Relaxed structures: BaBi2O6

Films of BaBi2O6 with (10-11) faces were cut to different thicknesses. Each has the bulk's composition, and bare surfaces. Indices refer to the conventional cell of the ordered crystal (P-31m). The in-plane lattice was held at the bulk's, and all atoms relaxed.

BaBi2O6 (P-31m), relaxed in r2SCAN+rVV10 (our DFT code):
{"group": "P-31m", "cell": {"a": 5.594, "c": 5.719}, "sites": [["Ba", "1a", 0, 0, 0], ["Bi", "2d", "1/3", "2/3", 0.5], ["O", "6k", 0, 0.3808, 0.2927]]}

The (10-11) surface of BaBi2O6 (P-31m), 3.7 Å film, relaxed in HSE06 (our DFT code):
9
Lattice="5.5762 0 0 -2.7881 7.5373 0 0 0 15.439" pbc="T T F"
O -1.623 7.201 6.376
O -0.451 4.374 6.9
O 3.719 0.542 7.259
Bi -0.059 6.225 7.409
Ba 2.788 3.152 7.719
Bi 0.059 0.08 8.03
O 1.857 5.762 8.18
O 0.451 1.93 8.539
O -1.165 6.641 9.063

The (10-11) surface of BaBi2O6 (P-31m), 3.7 Å film, relaxed in PBEsol (our DFT code):
9
Lattice="5.6058 0 0 -2.8029 7.5064 0 0 0 15.439" pbc="T T F"
O -1.603 7.189 6.341
O -0.508 4.302 6.947
O 3.728 0.584 7.31
Bi -0.069 6.174 7.425
Ba 2.803 3.139 7.719
Bi 0.069 0.105 8.014
O 1.878 5.695 8.129
O 0.508 1.977 8.492
O -1.2 6.597 9.098

The (10-11) surface of BaBi2O6 (P-31m), 3.7 Å film, relaxed in r2SCAN (our DFT code):
9
Lattice="5.6063 0 0 -2.8031 7.5479 0 0 0 15.439" pbc="T T F"
O -1.631 7.214 6.36
O -0.455 4.35 6.923
O 3.735 0.562 7.27
Bi -0.061 6.224 7.405
Ba 2.803 3.157 7.719
Bi 0.061 0.09 8.034
O 1.871 5.751 8.169
O 0.455 1.963 8.516
O -1.172 6.647 9.079

The (10-11) surface of BaBi2O6 (P-31m), 3.7 Å film, relaxed in r2SCAN+rVV10 (our DFT code):
9
Lattice="5.5938 0 0 -2.7969 7.4944 0 0 0 15.439" pbc="T T F"
O -1.633 7.172 6.364
O -0.442 4.304 6.905
O 3.728 0.564 7.263
Bi -0.06 6.177 7.395
Ba 2.797 3.134 7.719
Bi 0.06 0.092 8.044
O 1.866 5.705 8.176
O 0.442 1.965 8.534
O -1.163 6.591 9.075

The (10-11) surface of BaBi2O6 (P-31m), 3.7 Å film, relaxed in LDA (SIESTA):
9
Lattice="5.6444 0 0 -2.8222 7.448 0 0 0 15.439" pbc="T T F"
O -1.646 7.009 6.308
O -0.364 4.128 7.114
O 3.725 0.58 7.241
Bi -0.058 6.09 7.461
Ba 2.822 3.115 7.719
Bi 0.058 0.14 7.978
O 1.919 5.65 8.198
O 0.364 2.102 8.325
O -1.176 6.669 9.131

The (10-11) surface of BaBi2O6 (P-31m), 7.4 Å film, relaxed in HSE06 (our DFT code):
18
Lattice="5.5762 0 0 -2.7881 7.5373 0 0 0 19.1417" pbc="T T F"
O -0.478 4.443 6.67
O -1.581 7.366 6.676
O 3.873 0.462 7.377
Bi 0.01 6.198 7.378
Ba 2.884 3.086 7.562
O 1.887 5.558 8.107
Bi -2.733 7.407 8.382
O 0.681 1.84 8.811
O -1.001 6.417 9.159
O 3.789 3.04 9.983
O 4.895 0.08 10.331
Bi -0.055 2.05 10.759
O 0.901 3.899 11.035
Ba -0.096 6.371 11.58
O 1.703 1.458 11.765
Bi 2.778 3.259 11.764
O 4.369 2.091 12.466
O 3.266 5.014 12.471

The (10-11) surface of BaBi2O6 (P-31m), 7.4 Å film, relaxed in PBEsol (our DFT code):
18
Lattice="5.6058 0 0 -2.8029 7.5064 0 0 0 19.1417" pbc="T T F"
O -1.577 7.33 6.648
O -0.531 4.35 6.698
O 3.889 0.462 7.366
Bi 0.001 6.124 7.382
Ba 2.918 3.031 7.563
O 1.898 5.474 8.092
Bi 2.855 7.362 8.379
O 0.698 1.852 8.79
O -1.015 6.359 9.186
O 3.817 3.059 9.956
O 4.908 0.06 10.351
Bi -0.052 2.056 10.762
O 0.905 3.944 11.049
Ba -0.115 6.388 11.579
O 1.717 1.45 11.776
Bi 2.801 3.294 11.76
O 3.334 5.068 12.443
O 4.38 2.088 12.494

The (10-11) surface of BaBi2O6 (P-31m), 7.4 Å film, relaxed in r2SCAN (our DFT code):
18
Lattice="5.6063 0 0 -2.8031 7.5479 0 0 0 19.1417" pbc="T T F"
O -0.471 4.383 6.705
O -1.576 7.344 6.665
O 3.9 0.445 7.38
Bi 0.018 6.162 7.396
Ba 2.879 3.045 7.532
O 1.909 5.523 8.129
Bi -2.74 7.396 8.392
O 0.691 1.843 8.79
O -0.999 6.409 9.189
O 3.802 3.062 9.953
O 4.916 0.079 10.352
Bi -0.063 2.074 10.75
O 0.894 3.947 11.013
Ba -0.076 6.425 11.61
Bi 2.785 3.309 11.746
O 1.707 1.478 11.762
O 3.274 5.088 12.437
O 4.379 2.127 12.477

The (10-11) surface of BaBi2O6 (P-31m), 7.4 Å film, relaxed in r2SCAN+rVV10 (our DFT code):
18
Lattice="5.5938 0 0 -2.7969 7.4944 0 0 0 19.1417" pbc="T T F"
O -0.44 4.288 6.74
O -1.56 7.246 6.69
O 3.899 0.407 7.397
Bi 0.029 6.069 7.439
Ba 2.851 2.978 7.505
O 1.921 5.442 8.171
Bi -2.724 7.318 8.414
O 0.696 1.823 8.782
O -0.987 6.347 9.227
O 3.784 3.056 9.915
O 4.897 0.086 10.36
Bi -0.073 2.085 10.728
O 0.876 3.961 10.971
Ba -0.054 6.425 11.637
O 1.695 1.502 11.745
Bi 2.768 3.334 11.703
O 3.237 5.115 12.402
O 4.357 2.157 12.452

The (10-11) surface of BaBi2O6 (P-31m), 7.4 Å film, relaxed in LDA (SIESTA):
18
Lattice="5.6444 0 0 -2.8222 7.448 0 0 0 19.1417" pbc="T T F"
O -1.546 7.179 6.679
O -0.482 4.132 6.752
O 3.917 0.365 7.386
Ba 2.896 2.878 7.517
Bi 0.014 5.929 7.464
O 1.944 5.312 8.17
Bi 2.886 7.242 8.411
O 0.704 1.829 8.75
O -1.021 6.248 9.276
O 3.843 3.097 9.866
O 4.94 0.068 10.391
Bi -0.064 2.103 10.731
O 0.878 4.033 10.972
Ba -0.074 6.467 11.625
Bi 2.808 3.416 11.678
O 1.727 1.532 11.755
O 3.304 5.213 12.389
O 4.368 2.166 12.463

The (10-11) surface of BaBi2O6 (P-31m), 11.1 Å film, relaxed in HSE06 (our DFT code):
27
Lattice="5.5762 0 0 -2.7881 7.5373 0 0 0 22.8445" pbc="T T F"
O -0.567 4.553 6.587
O -1.652 7.493 6.571
Bi -0.056 6.317 7.249
O 3.806 0.585 7.325
Ba 2.948 3.235 7.738
O 1.797 5.669 8.038
Bi 2.788 7.506 8.289
O 0.627 1.932 8.777
O -1.092 6.452 9.018
O 3.839 3.076 10.239
O 4.871 0.129 10.262
Bi 0.004 2.028 10.779
O 1.06 3.804 11.14
Ba 0 6.305 11.422
O 1.728 1.268 11.704
Bi 2.784 3.044 12.065
O 4.525 1.996 12.606
O 3.493 4.943 12.583
O 1.092 6.157 13.827
O 2.161 3.14 14.067
Bi 2.788 5.103 14.556
O -1.797 6.941 14.807
Ba -0.16 1.837 15.107
O -1.018 4.487 15.52
Bi 0.056 6.292 15.596
O 3.355 0.519 16.257
O 1.652 5.117 16.273

The (10-11) surface of BaBi2O6 (P-31m), 11.1 Å film, relaxed in PBEsol (our DFT code):
27
Lattice="5.6058 0 0 -2.8029 7.5064 0 0 0 22.8445" pbc="T T F"
O -1.648 7.435 6.534
O -0.613 4.442 6.617
Bi -0.063 6.228 7.248
O 3.822 0.569 7.309
Ba 2.987 3.169 7.748
O 1.81 5.57 8.019
Bi 2.802 7.443 8.276
O 0.634 1.928 8.749
O -1.104 6.379 9.041
O 3.859 3.083 10.219
O 4.884 0.086 10.271
Bi 0.004 2.01 10.775
O 1.062 3.818 11.128
Ba 0 6.279 11.422
O 1.741 1.233 11.717
Bi 2.799 3.041 12.069
O 4.549 1.968 12.625
O 3.525 4.965 12.573
O 1.104 6.178 13.804
O 2.169 3.123 14.095
Bi 2.804 5.114 14.569
O -1.81 6.988 14.826
Ba -0.185 1.882 15.097
O -1.019 4.482 15.535
Bi 0.063 6.33 15.597
O 3.416 0.609 16.228
O 1.648 5.123 16.311

The (10-11) surface of BaBi2O6 (P-31m), 11.1 Å film, relaxed in r2SCAN (our DFT code):
27
Lattice="5.6063 0 0 -2.8031 7.5479 0 0 0 22.8445" pbc="T T F"
O -1.667 7.479 6.539
O -0.579 4.502 6.595
Bi -0.064 6.289 7.235
O 3.816 0.577 7.318
Ba 2.948 3.206 7.727
O 1.796 5.64 8.041
Bi 2.797 7.496 8.28
O 0.632 1.93 8.757
O -1.109 6.431 9.018
O 3.859 3.086 10.224
O 4.894 0.109 10.272
Bi 0.003 2.027 10.778
O 1.067 3.821 11.127
Ba 0 6.314 11.422
O 1.736 1.258 11.718
Bi 2.8 3.053 12.067
O 4.551 1.993 12.621
O 3.515 4.971 12.573
O 1.109 6.196 13.827
O 2.171 3.149 14.087
Bi 2.809 5.131 14.564
O -1.796 6.987 14.803
Ba -0.145 1.873 15.117
O -1.013 4.502 15.527
Bi 0.064 6.338 15.609
O 3.382 0.577 16.25
O 1.667 5.149 16.305

The (10-11) surface of BaBi2O6 (P-31m), 11.1 Å film, relaxed in r2SCAN+rVV10 (our DFT code):
27
Lattice="5.5938 0 0 -2.7969 7.4944 0 0 0 22.8445" pbc="T T F"
O -0.568 4.424 6.609
O -1.667 7.401 6.554
O 3.804 0.553 7.334
Bi -0.065 6.212 7.252
Ba 2.929 3.153 7.736
O 1.787 5.569 8.072
Bi 2.789 7.422 8.297
O 0.634 1.906 8.765
O -1.111 6.355 9.032
O 3.848 3.062 10.221
O 4.883 0.092 10.285
Bi 0.003 2.009 10.782
O 1.065 3.802 11.121
Ba 0 6.269 11.422
O 1.732 1.242 11.724
Bi 2.794 3.035 12.063
O 4.542 1.981 12.623
O 3.507 4.951 12.559
O 1.111 6.183 13.812
O 2.163 3.137 14.079
Bi 2.804 5.116 14.548
O -1.787 6.969 14.773
Ba -0.132 1.89 15.109
O -1.007 4.49 15.51
Bi 0.065 6.326 15.593
O 3.365 0.62 16.235
O 1.667 5.137 16.29

The (10-11) surface of BaBi2O6 (P-31m), 11.1 Å film, relaxed in LDA (SIESTA):
27
Lattice="5.6444 0 0 -2.8222 7.448 0 0 0 22.8445" pbc="T T F"
O -1.66 7.298 6.524
O -0.614 4.236 6.631
O 3.819 0.487 7.31
Bi -0.083 6.049 7.263
Ba 2.982 3.04 7.77
O 1.805 5.413 8.061
Bi 2.803 7.314 8.277
O 0.62 1.886 8.724
O -1.147 6.226 9.072
O 3.892 3.076 10.205
O 4.908 0.033 10.295
Bi 0.003 1.978 10.775
O 1.074 3.809 11.099
Ba 0 6.23 11.422
O 1.748 1.203 11.746
Bi 2.819 3.034 12.069
O 3.559 4.979 12.55
O 4.574 1.936 12.639
O 1.147 6.234 13.773
O 2.202 3.126 14.121
Bi 2.841 5.146 14.568
O -1.805 7.047 14.784
Ba -0.16 1.972 15.074
O -0.997 4.525 15.535
Bi 0.083 6.411 15.582
O 3.436 0.776 16.214
O 1.66 5.162 16.321

The (10-11) surface of BaBi2O6 (P-31m), 14.8 Å film, relaxed in HSE06 (our DFT code):
36
Lattice="5.5762 0 0 -2.7881 7.5373 0 0 0 26.5473" pbc="T T F"
O -0.537 4.53 6.647
O -1.616 7.463 6.611
O 3.838 0.557 7.339
Bi -0.026 6.293 7.315
Ba 2.927 3.2 7.676
O 1.841 5.647 8.065
Bi -2.761 7.491 8.319
O 0.627 1.939 8.77
O -1.049 6.485 9.088
O 3.784 3.099 10.173
O 4.86 0.153 10.268
Bi -0.043 2.079 10.744
O 1 3.867 11.118
Ba 0.017 6.407 11.538
O 1.662 1.338 11.723
Bi 2.741 3.115 12.005
O 4.451 2.031 12.541
O 3.447 5.012 12.527
O 2.129 3.213 14.02
O 1.125 6.194 14.006
Bi 2.836 5.11 14.542
O -1.662 6.887 14.824
Ba -0.017 1.818 15.009
O -1 4.358 15.429
Bi 0.043 6.145 15.803
O 3.505 0.534 16.28
O 1.793 5.126 16.374
O 1.049 1.739 17.46
O -0.627 6.285 17.777
Bi 2.761 0.734 18.228
O 3.736 2.577 18.482
Ba 2.649 5.025 18.872
O 4.526 0.13 19.209
Bi 0.026 1.932 19.232
O 1.616 0.761 19.936
O 0.537 3.694 19.9

The (10-11) surface of BaBi2O6 (P-31m), 14.8 Å film, relaxed in PBEsol (our DFT code):
36
Lattice="5.6058 0 0 -2.8029 7.5064 0 0 0 26.5473" pbc="T T F"
O -1.613 7.387 6.582
O -0.592 4.399 6.684
O 3.852 0.516 7.324
Bi -0.038 6.181 7.325
Ba 2.946 3.102 7.675
O 1.851 5.524 8.049
Bi 2.825 7.404 8.313
O 0.627 1.913 8.745
O -1.062 6.398 9.124
O 3.781 3.076 10.145
O 4.861 0.091 10.28
Bi -0.06 2.045 10.74
O 0.979 3.866 11.111
Ba 0.014 6.377 11.556
O 1.65 1.287 11.748
Bi 2.738 3.091 12.002
O 3.473 5.01 12.504
O 4.454 1.977 12.559
O 2.132 3.18 14.044
O 1.152 6.214 13.989
Bi 2.867 5.099 14.545
O -1.65 6.904 14.799
Ba -0.014 1.814 14.991
O -0.979 4.324 15.437
Bi 0.06 6.146 15.808
O 3.548 0.593 16.267
O 1.825 5.115 16.403
O 1.062 1.793 17.423
O -0.627 6.277 17.802
Bi 2.781 0.786 18.234
O 3.754 2.667 18.498
Ba 2.66 5.088 18.873
O 4.557 0.168 19.223
Bi 0.038 2.01 19.222
O 0.592 3.792 19.863
O 1.613 0.804 19.965

The (10-11) surface of BaBi2O6 (P-31m), 14.8 Å film, relaxed in r2SCAN (our DFT code):
36
Lattice="5.6063 0 0 -2.8031 7.5479 0 0 0 26.5473" pbc="T T F"
O -1.618 7.439 6.587
O -0.546 4.465 6.665
O 3.858 0.53 7.327
Bi -0.027 6.249 7.314
Ba 2.914 3.145 7.642
O 1.853 5.601 8.064
Bi 2.83 7.466 8.314
O 0.625 1.929 8.747
O -1.055 6.463 9.102
O 3.773 3.095 10.143
O 4.874 0.124 10.272
Bi -0.068 2.077 10.732
O 0.974 3.887 11.108
Ba 0.014 6.431 11.564
O 1.637 1.329 11.744
Bi 2.732 3.121 11.995
O 4.442 2.006 12.539
O 3.466 5.026 12.51
O 2.14 3.21 14.037
O 1.165 6.23 14.009
Bi 2.875 5.115 14.552
O -1.637 6.907 14.803
Ba -0.014 1.805 14.984
O -0.974 4.349 15.439
Bi 0.068 6.159 15.816
O 3.536 0.564 16.275
O 1.833 5.141 16.404
O 1.055 1.773 17.445
O -0.625 6.307 17.8
Bi 2.776 0.77 18.233
O 3.753 2.635 18.483
Ba 2.692 5.091 18.906
O 4.551 0.158 19.22
Bi 0.027 1.988 19.233
O 0.546 3.772 19.882
O 1.618 0.797 19.96

The (10-11) surface of BaBi2O6 (P-31m), 14.8 Å film, relaxed in r2SCAN+rVV10 (our DFT code):
36
Lattice="5.5938 0 0 -2.7969 7.4944 0 0 0 26.5473" pbc="T T F"
O -1.606 7.334 6.639
O -0.533 4.354 6.722
O 3.853 0.472 7.366
Bi -0.023 6.138 7.377
Ba 2.873 3.051 7.638
O 1.858 5.496 8.119
Bi 2.827 7.363 8.362
O 0.617 1.887 8.775
O -1.046 6.377 9.162
O 3.717 3.047 10.136
O 4.849 0.091 10.303
Bi -0.106 2.056 10.741
O 0.926 3.87 11.125
Ba 0.004 6.413 11.624
O 1.578 1.32 11.79
Bi 2.688 3.104 11.993
O 4.378 1.964 12.533
O 3.459 4.988 12.501
O 2.135 3.19 14.046
O 1.216 6.214 14.014
Bi 2.906 5.074 14.554
O -1.578 6.858 14.758
Ba -0.004 1.765 14.924
O -0.926 4.308 15.422
Bi 0.106 6.121 15.807
O 3.542 0.592 16.244
O 1.877 5.13 16.412
O 1.046 1.801 17.386
O -0.617 6.29 17.772
Bi 2.767 0.815 18.186
O 3.735 2.682 18.428
Ba 2.72 5.127 18.909
O 4.537 0.212 19.181
Bi 0.023 2.04 19.171
O 0.533 3.824 19.825
O 1.606 0.844 19.909

The (10-11) surface of BaBi2O6 (P-31m), 14.8 Å film, relaxed in LDA (SIESTA):
36
Lattice="5.6444 0 0 -2.8222 7.448 0 0 0 26.5473" pbc="T T F"
O -1.584 7.157 6.686
O -0.59 4.08 6.816
O 3.875 0.306 7.391
Bi -0.041 5.883 7.472
Ba 2.871 2.818 7.651
O 1.888 5.242 8.152
Bi 2.84 7.163 8.408
O 0.59 1.784 8.78
O -1.071 6.196 9.285
O 3.663 2.954 10.1
O 2.027 7.413 10.362
Bi -0.182 1.983 10.753
O 0.843 3.849 11.132
Ba -0.025 6.404 11.727
O 1.473 1.27 11.919
Bi 2.638 3.071 11.991
O 4.298 1.838 12.543
O 3.506 4.951 12.462
O 1.346 6.289 14.004
O 2.138 3.176 14.086
Bi 3.006 5.056 14.556
O -1.473 6.857 14.628
Ba 0.025 1.723 14.82
O -0.843 4.278 15.416
Bi 0.182 6.144 15.794
O 3.617 0.714 16.185
O 1.981 5.173 16.447
O 1.071 1.931 17.262
O -0.59 6.343 17.767
Bi 2.805 0.964 18.14
O 3.756 2.885 18.395
Ba 2.773 5.309 18.897
Bi 0.041 2.244 19.075
O 4.591 0.373 19.157
O 0.59 4.047 19.732
O 1.584 0.97 19.861
